Relaxed structures from a DFT study of an O vacancy near the interface of amorphous Al2O3 on amorphous In3GaZn2O8

They can include metastable forms and reference structures, such as a clean host or a free molecule. Learned potentials proposed many of the starting structures, and made any amorphous part.

A reaction's end (Al52Ga10H2In30O157Zn20), relaxed in r2SCAN:
271
Lattice="11 0 0 0 11 0 0 0 26.1985" pbc="T T T"
O 0.284 10.028 0.196
O 7.585 9.541 0.293
In 8.141 3.55 0.372
O 5.411 7.154 0.38
In 2.494 3.697 0.723
Zn 3.594 0.31 0.754
O 9.202 5.13 0.993
Ga 5.657 5.29 1.022
O 5.959 3.217 1.127
In 3.399 7.45 1.114
O 1.273 7.711 1.124
In 9.423 9.032 1.096
Zn 7.512 0.421 1.15
O 3.794 5.217 1.415
In 0.072 5.973 1.435
O 8.992 2.1 1.623
Zn 10.919 2.264 1.675
O 3.242 9.658 1.726
O 3.258 1.993 1.905
Zn 1.299 9.749 1.969
O 0.916 3.864 2.255
O 5.963 0.151 2.364
O 9.452 7.415 2.393
O 0.81 0.709 2.631
O 8.861 10.506 2.554
O 6.487 5.719 2.673
Zn 8.42 5.689 2.707
In 5.314 2.094 2.782
O 3.93 7.253 3.145
Zn 4.148 5.196 3.428
Ga 2.32 1.475 3.474
Zn 8.852 2.709 3.497
O 0.581 6.441 3.586
O 0.22 9.35 3.625
In 4.257 9.428 3.57
Ga 10.24 10.964 3.724
O 7.149 1.979 3.947
O 9.409 4.488 3.986
Ga 10.21 7.658 4.117
O 3.644 0.389 4.242
O 4.73 3.528 4.18
O 6.144 8.929 4.187
In 7.224 10.708 4.169
In 0.634 4.367 4.321
Zn 2.313 7.081 4.311
O 10.029 1.553 4.593
In 6.426 6.903 4.583
O 2.644 5.247 4.797
O 1.793 2.54 4.877
O 8.551 7.139 5.008
O 2.955 8.697 5.2
Zn 1.182 9.432 5.374
O 8.984 10.205 5.431
In 6.33 2.914 5.626
O 6.855 5.015 5.662
O 10.875 8.035 5.893
Zn 4.376 0.498 6.045
O 6.45 0.496 6.04
In 8.962 4.997 6.063
In 3.165 3.87 6.18
O 0.101 4.809 6.307
O 5.157 6.937 6.267
In 9.101 1.078 6.476
Zn 1.213 1.535 6.498
O 4.554 2.363 6.613
O 8.139 2.997 6.788
In 8.931 8.421 6.842
O 1.252 10.614 6.84
Zn 0.41 6.527 7.103
In 3.891 8.271 7.122
Zn 5.876 5.495 7.318
O 10.645 1.878 7.5
O 4.337 10.323 7.629
O 2.136 2.813 7.71
O 9.377 6.426 7.658
O 1.807 7.751 7.864
O 7.203 8.782 7.956
O 4.191 4.698 8.068
In 6.459 10.792 8.075
Ga 0.931 9.455 8.206
O 8.379 0.603 8.452
In 4.003 2.548 8.703
O 10.182 9.133 8.778
In 7.796 2.802 8.897
O 6.85 4.854 8.936
O 5.948 1.723 8.989
In 0.362 2.988 9.025
O 4.387 8.033 9.231
Zn 8.672 5.624 9.265
O 9.504 3.896 9.762
Zn 2.336 7.536 9.805
In 6.582 8.116 9.85
O 1.812 9.675 9.828
In 3.941 10.141 9.845
O 3.217 1.122 10.043
In 4.859 5.231 10.029
In 9.201 0.115 10.316
Ga 10.176 8.059 10.336
O 6.081 10.148 10.288
O 1.786 3.639 10.371
O 10.805 1.408 10.467
O 8.53 7.186 10.474
O 0.572 6.911 10.566
Zn 1.425 0.426 10.652
O 4.604 3.299 10.752
O 7.971 1.816 10.971
Zn 5.995 1.869 11.004
O 3.237 6.302 11.052
O 6.034 6.5 11.207
Ga 2.979 2.655 11.542
In 1.46 5.269 11.646
O 9.881 9.45 11.612
In 9.368 3.096 11.883
O 3.742 9.48 11.955
Zn 7.853 6.405 12.198
In 4.51 7.466 12.329
O 2.095 1.182 12.354
Zn 5.622 10.326 12.422
O 5.27 1.176 12.644
O 10.817 4.416 12.631
O 7.951 4.548 12.725
O 2.747 4.007 12.817
O 6.286 8.57 12.763
O 10.026 1.517 13.324
Ga 9.961 8.791 13.352
Ga 0.84 1.362 13.633
In 2.475 9.489 13.597
O 8.696 7.402 13.728
O 0.675 8.2 13.729
O 3.377 7.579 14.014
Ga 5.867 1.812 14.235
O 5.516 3.718 14.189
Al 7.252 4.089 14.244
Al 0.164 4.236 14.325
Zn 3.689 4.327 14.372
O 7.64 2.387 14.562
In 7.195 8.708 14.592
O 1.239 10.844 14.596
O 6.436 10.662 14.668
O 0.994 2.771 14.782
O 1.313 5.458 14.802
O 9.41 9.874 14.815
Al 0.886 7.121 15.112
In 9.172 1.099 15.219
O 9.703 4.447 15.315
O 7.281 5.357 15.622
O 3.189 9.485 15.692
O 3.957 5.814 15.807
Al 3.665 7.718 15.831
Al 9.048 6.014 15.889
O 10.296 7.278 15.929
O 5.674 7.637 15.906
O 5.221 1.556 16.011
Al 6.198 0.114 16.342
O 2.987 3.543 16.28
Al 9.793 8.965 16.34
Al 1.861 10.503 16.274
Al 5.586 5.872 16.418
O 2 7.174 16.446
Al 2.281 5.294 16.546
Al 1.297 2.615 16.553
O 8.1 8.422 16.627
O 10.433 2.048 16.746
O 7.896 0.407 16.818
O 2.123 1.116 16.883
Al 4.47 2.856 16.977
O 0.314 9.716 16.963
O 0.704 4.304 17.139
Al 9.907 3.702 17.222
O 5.607 4.2 17.193
O 5.557 9.841 17.346
Al 6.526 8.265 17.449
Al 7.324 4.558 17.467
O 8.988 5.264 17.569
O 8.011 2.982 17.763
O 4.048 7.757 17.92
O 6.635 6.321 17.994
O 2.603 10.228 18.206
Al 7.921 1.313 18.321
Al 4.14 9.448 18.32
O 2.636 5.347 18.37
O 4.167 2.043 18.495
Al 2.543 1.106 18.739
Al 0.891 9.593 18.684
O 1.454 2.563 18.787
Al 1.255 4.375 19.01
Al 2.858 6.972 18.976
O 6.461 0.702 19.126
O 10.183 3.494 19.104
O 6.83 8.572 19.2
O 9.308 0.907 19.342
O 1.437 8.005 19.263
O 10.165 9.046 19.267
O 0.771 0.212 19.512
Al 10.872 1.864 19.451
O 0.187 5.777 19.452
H 7.893 3.811 19.675
Al 7.173 6.915 19.66
Al 9.664 5.019 19.858
Al 10.733 7.441 19.897
Al 5.042 1.575 19.986
O 8.858 6.616 19.955
O 4.546 9.572 20.041
H 7.731 4.403 20.12
Al 6.32 10.038 20.24
Al 9.447 10.354 20.21
O 3.289 0.925 20.461
O 3.576 6.701 20.628
O 6.068 6.154 20.839
O 1.843 4.268 20.878
O 5.889 2.921 20.978
O 7.929 10.212 21.008
O 0.371 1.921 21.222
Al 0.905 0.216 21.414
O 5.579 0.431 21.37
Al 3.74 10.435 21.447
O 1.998 9.829 21.493
Al 5.852 4.572 21.642
O 9.807 4.63 21.583
O 0.046 7.449 21.63
Al 2.839 5.486 21.655
Al 4.944 7.453 21.734
O 10.36 10.421 21.69
O 6.186 8.722 21.898
Al 1.286 3.088 22.081
Al 6.486 1.685 22.324
O 4.198 4.557 22.372
Al 1.637 8.204 22.375
Al 0.024 5.789 22.531
O 3.555 8.376 22.573
Al 7.517 9.607 22.615
O 8.132 2.333 22.677
O 1.805 6.342 22.771
O 7.116 4.844 22.901
O 2.63 2.365 23.044
Al 8.793 4.148 22.985
O 0.574 4.076 23.329
O 3.947 10.91 23.256
O 0.93 0.387 23.386
O 8.935 8.937 23.438
Al 10.413 10.043 23.399
O 6.979 0.11 23.519
O 5.125 6.711 23.522
Al 3.99 3.303 23.608
O 5.504 2.402 23.664
O 9.655 5.904 23.691
O 0.687 8.816 23.843
Al 2.568 0.768 23.86
Al 6.508 5.878 24.235
Al 4.102 8.03 24.212
Al 8.519 1.558 24.256
Al 9.173 7.422 24.391
Al 5.375 10.871 24.351
O 9.776 0.343 24.557
O 9.312 3.372 24.592
O 5.356 9.164 24.811
O 7.484 7.209 24.863
Al 0.045 3.796 24.991
O 3.921 3.385 25.35
O 2.762 7.993 25.308
Al 0.459 0.57 25.386
O 2.265 0.527 25.534
O 6.436 4.713 25.538
O 7.383 1.825 25.597
Al 5.598 2.536 25.617
Al 0.956 8.381 25.607
O 5.037 0.819 25.77
O 10.219 7.722 25.754
O 0.388 2.283 25.896
Al 6.514 8.333 25.881
O 0.98 4.923 25.965

A reaction's end (Al52Ga10H2In30O157Zn20), relaxed in r2SCAN:
271
Lattice="11 0 0 0 11 0 0 0 26.1985" pbc="T T T"
O 0.422 10.135 0.197
O 7.539 9.43 0.281
In 8.282 3.509 0.361
In 2.554 3.737 0.606
O 5.584 7.102 0.617
Zn 6.919 0.203 0.803
Zn 3.584 0.377 0.772
O 9.29 5.177 0.959
Ga 5.748 5.22 1.066
In 3.514 7.447 1.087
In 9.4 9.139 1.144
O 5.992 3.154 1.162
O 1.374 7.767 1.18
O 3.87 5.195 1.423
In 0.148 6.053 1.448
Zn 0.045 2.484 1.594
O 9.176 2.265 1.734
O 3.31 9.7 1.722
O 3.322 2.061 1.918
Zn 1.371 9.747 1.956
O 1.061 3.992 2.299
O 9.458 7.483 2.445
O 5.885 0.107 2.463
O 0.881 0.833 2.558
O 8.88 10.55 2.602
Zn 8.496 5.709 2.672
In 5.351 2.117 2.825
O 6.569 5.608 2.763
O 3.983 7.271 3.153
Zn 4.125 5.184 3.41
Ga 10.368 0.135 3.511
Ga 2.362 1.568 3.461
In 4.337 9.485 3.542
Zn 8.885 2.752 3.554
O 0.606 6.536 3.637
O 0.264 9.465 3.628
O 7.181 1.981 3.969
O 9.466 4.532 4.021
Ga 10.211 7.742 4.148
O 4.73 3.541 4.235
O 6.192 8.926 4.215
In 7.299 10.707 4.174
O 3.598 0.41 4.264
In 0.674 4.453 4.334
Zn 2.362 7.146 4.283
O 10.057 1.52 4.629
In 6.448 6.887 4.567
O 2.683 5.315 4.84
O 1.805 2.595 4.883
O 8.563 7.147 5.059
O 3.011 8.742 5.206
Zn 1.229 9.487 5.35
O 8.864 10.164 5.608
In 6.361 2.889 5.662
O 6.877 5.001 5.702
O 10.882 8.12 5.913
Zn 4.346 0.513 6.046
O 6.391 0.502 6.014
In 8.985 5.034 6.068
In 3.214 3.883 6.157
O 0.129 4.847 6.334
O 5.22 6.971 6.297
In 9.167 1.046 6.493
Zn 1.234 1.573 6.485
O 4.565 2.378 6.637
O 8.191 2.975 6.782
O 1.303 10.653 6.833
In 8.9 8.431 6.89
Zn 0.433 6.587 7.066
In 3.938 8.302 7.126
Zn 5.898 5.505 7.334
O 10.687 1.859 7.54
O 4.328 10.344 7.632
O 2.162 2.856 7.695
O 9.411 6.457 7.674
O 1.842 7.787 7.852
In 6.457 10.792 8.039
O 4.224 4.731 8.097
O 7.205 8.775 8.074
Ga 0.974 9.493 8.189
O 8.389 0.577 8.428
In 4.015 2.58 8.718
O 10.223 9.184 8.782
O 5.976 1.757 8.932
In 7.824 2.799 8.885
O 6.893 4.842 8.932
In 0.417 3.025 9.02
Zn 8.687 5.64 9.265
O 4.389 8.098 9.272
O 9.535 3.898 9.702
Zn 2.382 7.544 9.785
O 1.825 9.708 9.825
In 3.958 10.165 9.885
O 3.248 1.136 10.049
In 6.603 8.244 10.02
In 4.934 5.192 10.065
In 9.293 0.121 10.229
O 6.074 10.292 10.227
Ga 10.225 8.083 10.325
O 10.853 1.438 10.446
O 1.863 3.656 10.354
O 8.569 7.236 10.432
O 0.616 6.936 10.559
Zn 1.469 0.454 10.677
O 4.66 3.265 10.749
Zn 6.021 1.667 10.944
O 8.012 1.749 10.896
O 3.274 6.294 11.024
O 6.067 6.514 11.18
O 9.945 9.53 11.541
Ga 3.04 2.674 11.576
In 1.505 5.27 11.649
In 9.395 3.034 11.821
O 3.695 9.526 12.008
Zn 7.936 6.351 12.126
In 4.504 7.487 12.3
O 2.086 1.246 12.363
O 10.872 4.337 12.528
O 7.962 4.487 12.507
O 6.248 8.639 12.601
O 5.245 1.272 12.664
O 2.809 4.046 12.828
Zn 5.454 10.388 12.789
O 9.983 1.461 13.268
Ga 9.939 8.91 13.312
O 8.676 7.559 13.481
Ga 0.797 1.352 13.626
In 2.394 9.396 13.625
O 0.596 8.169 13.737
O 3.367 7.504 13.983
O 5.639 3.947 14.103
Ga 5.822 2.103 14.181
Al 7.512 4.218 14.197
Al 0.03 4.218 14.264
Zn 3.793 4.527 14.308
O 7.631 2.433 14.492
In 7.111 8.531 14.532
O 6.309 10.464 14.637
O 1.178 10.817 14.563
O 0.845 2.759 14.778
O 1.174 5.418 14.792
O 9.398 9.912 14.8
O 9.415 4.523 14.913
Al 0.736 7.072 15.132
In 9.081 1.094 15.196
O 7.235 5.71 15.266
O 3.072 9.424 15.672
O 3.954 5.784 15.833
O 5.148 1.572 15.872
Al 8.917 5.909 15.913
O 10.131 7.23 15.908
Al 3.619 7.67 15.853
O 5.572 7.686 15.859
Al 6.073 0.077 16.252
O 2.894 3.509 16.273
Al 5.697 5.847 16.277
Al 9.692 8.954 16.313
Al 1.763 10.463 16.27
O 1.917 7.104 16.408
Al 1.161 2.59 16.548
Al 2.196 5.221 16.507
O 7.997 8.513 16.589
O 10.291 2.008 16.734
O 7.75 0.415 16.772
O 2.016 1.084 16.862
Al 4.427 2.861 16.913
O 5.67 4.151 17.017
O 0.221 9.674 16.976
O 0.507 4.224 17.142
Al 6.448 8.276 17.43
O 5.438 9.861 17.365
Al 9.715 3.519 17.506
O 8.77 5.062 17.457
O 6.559 6.405 17.878
O 3.924 7.749 17.861
O 7.963 2.842 17.963
Al 7.131 4.399 17.988
O 2.534 10.201 18.219
O 2.486 5.28 18.313
Al 7.868 1.161 18.374
O 4.189 2.009 18.433
Al 4.064 9.401 18.366
Al 2.542 1.084 18.691
Al 0.787 9.541 18.711
O 1.394 2.488 18.804
Al 2.704 6.92 18.85
Al 1.125 4.324 19.036
O 6.43 0.54 19.2
O 1.314 7.936 19.209
O 6.801 8.536 19.197
O 10.169 3.412 19.277
O 10.095 8.971 19.348
O 9.296 0.805 19.369
H 6.711 4.594 19.531
O 0.035 5.67 19.521
O 0.707 0.115 19.624
Al 10.863 1.772 19.571
Al 7.128 6.825 19.596
Al 5.039 1.502 19.968
O 8.789 6.517 20.021
Al 10.65 7.338 19.959
O 4.51 9.317 20.138
Al 9.542 4.872 20.192
Al 6.355 9.951 20.307
Al 9.469 10.299 20.305
O 3.333 0.81 20.365
O 3.463 6.721 20.462
H 8.174 3.951 20.821
O 5.957 6.307 20.834
O 1.881 4.255 20.85
O 5.854 2.76 21.016
O 7.948 10.162 21.092
O 0.422 1.89 21.311
Al 4.822 7.712 21.256
O 5.499 0.287 21.401
Al 5.997 4.562 21.378
Al 0.91 0.169 21.523
Al 3.768 10.422 21.508
Al 2.936 5.478 21.577
O 2.04 9.809 21.579
O 0.102 7.396 21.685
O 10.37 10.384 21.804
O 10.027 4.693 21.877
O 6.185 8.691 21.925
Al 1.395 3.09 22.093
O 4.323 4.558 22.216
Al 6.441 1.538 22.342
Al 1.681 8.169 22.398
O 3.647 8.277 22.543
O 8.133 2.075 22.619
Al 8.648 3.829 22.613
Al 0.236 5.775 22.691
Al 7.529 9.502 22.68
O 7.118 4.773 22.835
O 1.975 6.351 22.765
O 2.807 2.337 22.928
O 0.88 4.076 23.413
O 3.934 10.849 23.353
O 0.999 0.406 23.476
Al 4.119 3.359 23.516
O 8.961 8.841 23.526
Al 10.412 9.976 23.501
O 6.927 10.98 23.558
O 5.573 2.352 23.7
Al 2.636 0.859 23.895
O 0.726 8.786 23.887
O 10.221 5.922 24.14
O 5.027 6.401 24.063
Al 6.564 5.701 24.247
Al 4.132 7.852 24.181
Al 8.61 1.574 24.275
O 9.28 3.375 24.397
Al 5.37 10.719 24.391
Al 9.313 7.349 24.526
O 9.808 0.318 24.602
O 5.38 9.014 24.827
Al 10.952 4.109 24.9
O 7.599 7.028 24.866
O 4.008 3.378 25.293
O 2.816 8.034 25.333
Al 0.497 0.712 25.374
O 2.323 0.825 25.589
O 7.469 1.771 25.635
Al 5.686 2.562 25.593
O 6.582 4.554 25.591
Al 1.028 8.452 25.657
O 0.291 2.45 25.826
Al 6.562 8.143 25.827
O 5.187 0.724 25.853
O 10.252 7.873 25.91
O 1.054 5.005 26.017

A reaction's end (Al52Ga10H2In30O157Zn20), relaxed in r2SCAN:
271
Lattice="11 0 0 0 11 0 0 0 26.1985" pbc="T T T"
O 0.305 10.061 0.214
O 7.52 9.486 0.253
In 8.206 3.535 0.436
O 5.522 7.176 0.642
In 2.532 3.758 0.679
Zn 6.922 0.246 0.833
Zn 3.564 0.343 0.78
O 9.2 5.196 1.034
Ga 5.71 5.287 1.073
In 3.442 7.463 1.11
In 9.375 9.103 1.085
O 5.943 3.193 1.172
O 1.288 7.733 1.158
O 3.833 5.231 1.436
In 0.069 6.028 1.432
Zn 0.028 2.413 1.639
O 9.161 2.244 1.722
O 3.251 9.677 1.745
O 3.269 2.034 1.922
Zn 1.316 9.709 1.966
O 1.013 3.98 2.277
O 5.836 0.11 2.445
O 9.438 7.499 2.422
O 0.847 0.786 2.57
O 8.842 10.52 2.578
Zn 8.448 5.737 2.748
In 5.308 2.117 2.819
O 6.511 5.643 2.775
O 3.915 7.275 3.17
Zn 4.125 5.207 3.44
Ga 10.311 0.086 3.526
Ga 2.321 1.534 3.483
Zn 8.858 2.734 3.551
O 0.564 6.513 3.623
O 0.24 9.44 3.646
In 4.278 9.459 3.574
O 7.149 1.973 3.946
O 9.436 4.509 4.031
Ga 10.192 7.739 4.136
O 4.705 3.539 4.221
O 6.149 8.924 4.215
In 7.261 10.701 4.162
O 3.55 0.38 4.277
In 0.645 4.439 4.331
Zn 2.303 7.131 4.311
O 10.038 1.508 4.609
In 6.423 6.895 4.598
O 2.65 5.297 4.837
O 1.766 2.582 4.89
O 8.545 7.136 5.027
O 2.95 8.725 5.235
Zn 1.182 9.494 5.389
In 6.319 2.881 5.644
O 8.856 10.164 5.574
O 6.859 4.998 5.694
O 10.855 8.098 5.913
O 6.346 0.486 5.989
Zn 4.311 0.498 6.054
In 8.966 4.991 6.085
In 3.155 3.896 6.198
O 0.115 4.847 6.321
O 5.152 6.924 6.28
In 9.176 1.043 6.485
Zn 1.189 1.596 6.533
O 4.518 2.371 6.616
O 8.142 2.95 6.752
In 8.89 8.416 6.87
O 1.188 10.665 6.873
Zn 0.397 6.57 7.084
In 3.894 8.258 7.139
Zn 5.875 5.482 7.334
O 10.625 1.995 7.525
O 4.303 10.3 7.613
O 2.132 2.849 7.737
O 9.373 6.43 7.669
O 1.799 7.762 7.878
O 7.173 8.735 8.008
In 6.439 10.756 8.005
O 4.185 4.717 8.079
Ga 0.947 9.473 8.226
O 8.373 0.541 8.383
In 4.006 2.547 8.705
O 10.189 9.153 8.792
O 5.964 1.716 8.903
In 7.8 2.77 8.859
O 6.847 4.817 8.92
In 0.397 3.032 9.107
Zn 8.651 5.598 9.268
O 4.386 8.038 9.255
O 9.461 3.853 9.713
Zn 2.301 7.502 9.825
O 1.819 9.652 9.852
In 3.959 10.111 9.871
O 3.262 1.076 9.99
In 6.582 8.18 9.955
In 4.841 5.196 10.057
In 9.29 0.069 10.171
O 6.082 10.23 10.194
Ga 10.179 8.047 10.343
O 10.866 1.353 10.387
O 1.857 3.741 10.397
O 8.524 7.202 10.419
O 0.549 6.897 10.618
Zn 1.505 0.444 10.668
O 4.651 3.24 10.718
Zn 5.976 1.61 10.907
O 7.975 1.663 10.872
O 3.224 6.304 11.058
O 6.04 6.478 11.161
O 9.881 9.515 11.515
Ga 3.023 2.754 11.573
In 9.263 2.934 11.86
In 1.449 5.308 11.856
O 3.751 9.525 12.001
Zn 7.904 6.371 12.146
O 2.127 1.293 12.319
In 4.513 7.468 12.295
O 10.867 3.999 12.439
O 7.997 4.523 12.612
O 6.281 8.579 12.633
O 5.316 1.232 12.672
O 2.93 4.088 12.85
Zn 5.532 10.347 12.769
O 10.04 1.388 13.292
Ga 9.946 8.961 13.293
O 8.726 7.563 13.488
Ga 0.858 1.432 13.601
In 2.477 9.459 13.634
O 0.646 8.37 13.721
O 0.925 5.659 14.025
O 3.422 7.52 13.996
Ga 5.905 2.049 14.184
O 5.7 3.895 14.234
Al 10.985 4.211 14.168
Al 7.537 4.204 14.285
O 7.719 2.401 14.444
Zn 3.867 4.485 14.376
In 7.149 8.506 14.556
O 6.346 10.446 14.649
O 1.33 10.936 14.565
O 0.972 2.872 14.731
O 9.426 9.921 14.809
Al 0.771 7.09 14.948
O 9.48 4.456 15.085
In 9.162 1.07 15.203
O 7.307 5.714 15.328
O 3.091 9.384 15.707
Al 3.668 7.636 15.84
O 5.26 1.581 15.911
O 4.08 5.774 15.903
O 10.224 7.256 15.851
O 5.637 7.697 15.917
Al 8.985 5.973 15.953
O 1.947 6.895 16.218
Al 6.145 0.067 16.263
O 3.044 3.532 16.278
Al 9.779 8.961 16.298
Al 1.844 10.52 16.255
Al 5.807 5.855 16.392
Al 1.267 2.642 16.493
O 8.093 8.482 16.612
O 10.424 2.051 16.675
Al 2.403 5.199 16.683
O 7.825 0.394 16.766
O 2.099 1.138 16.855
Al 4.585 2.891 16.948
O 0.303 9.719 16.926
O 0.679 4.326 17.005
O 5.784 4.197 17.218
Al 9.779 3.594 17.313
O 5.5 9.868 17.389
O 8.909 5.184 17.533
Al 6.546 8.308 17.469
O 8.066 2.89 17.781
O 6.612 6.473 17.949
O 3.869 7.757 17.864
Al 7.282 4.454 18.23
O 2.601 10.26 18.205
Al 7.926 1.237 18.313
Al 4.094 9.41 18.338
O 4.23 2.052 18.442
O 2.552 5.309 18.444
Al 2.573 1.143 18.682
Al 0.839 9.623 18.66
O 1.458 2.576 18.768
Al 2.711 6.97 18.938
Al 1.092 4.376 19.038
O 10.247 3.503 19.117
O 6.479 0.655 19.173
O 1.332 8.013 19.172
O 6.821 8.597 19.241
O 9.367 0.829 19.269
O 10.139 9.084 19.253
O 0.037 5.779 19.424
O 0.802 0.207 19.542
Al 10.901 1.843 19.463
Al 7.18 6.86 19.659
Al 9.436 5.045 19.875
Al 10.647 7.45 19.893
Al 5.069 1.595 19.969
O 8.88 6.796 20.03
O 4.513 9.391 20.14
Al 9.449 10.343 20.238
H 8.042 2.92 20.281
Al 6.361 10.049 20.276
O 3.341 0.919 20.386
H 8.426 2.362 20.586
O 3.414 6.791 20.55
O 1.785 4.33 20.894
O 5.922 6.393 20.855
O 5.822 2.894 21.029
O 7.946 10.26 21.075
O 0.399 1.915 21.234
Al 4.794 7.797 21.296
Al 0.919 0.205 21.43
O 5.543 0.409 21.383
Al 5.947 4.676 21.428
Al 3.77 10.529 21.468
O 9.77 4.649 21.593
Al 2.856 5.533 21.642
O 0.095 7.462 21.613
O 2.058 9.854 21.554
O 10.384 10.409 21.715
O 6.137 8.803 21.97
Al 1.3 3.114 22.076
O 4.259 4.62 22.263
Al 6.447 1.706 22.356
Al 1.648 8.184 22.392
Al 0.03 5.782 22.498
O 3.578 8.264 22.588
Al 7.506 9.615 22.661
O 8.095 2.326 22.77
O 1.805 6.326 22.806
O 7.098 4.877 22.853
O 2.685 2.428 23.018
Al 8.763 4.147 22.982
O 0.555 4.061 23.325
O 3.936 10.933 23.288
O 0.947 0.429 23.427
Al 10.408 10.037 23.423
O 8.928 8.937 23.477
O 6.946 0.098 23.575
Al 4.05 3.414 23.558
O 5.508 2.418 23.72
O 9.71 5.907 23.724
Al 2.585 0.854 23.869
O 0.688 8.825 23.86
O 4.937 6.431 24.117
Al 4.076 7.902 24.222
Al 8.521 1.56 24.317
Al 6.492 5.778 24.275
Al 9.176 7.406 24.41
Al 5.347 10.799 24.368
O 9.783 0.343 24.585
O 9.295 3.389 24.632
O 5.307 9.098 24.837
O 7.487 7.14 24.856
Al 0.033 3.841 24.976
O 3.939 3.395 25.334
Al 0.483 0.601 25.379
O 2.747 8.039 25.351
O 2.301 0.596 25.549
Al 5.623 2.583 25.621
O 6.544 4.623 25.611
Al 0.956 8.406 25.623
O 7.407 1.795 25.685
O 5.133 0.764 25.847
O 10.204 7.763 25.792
Al 6.483 8.229 25.847
O 0.42 2.325 25.872
O 0.971 4.955 25.972
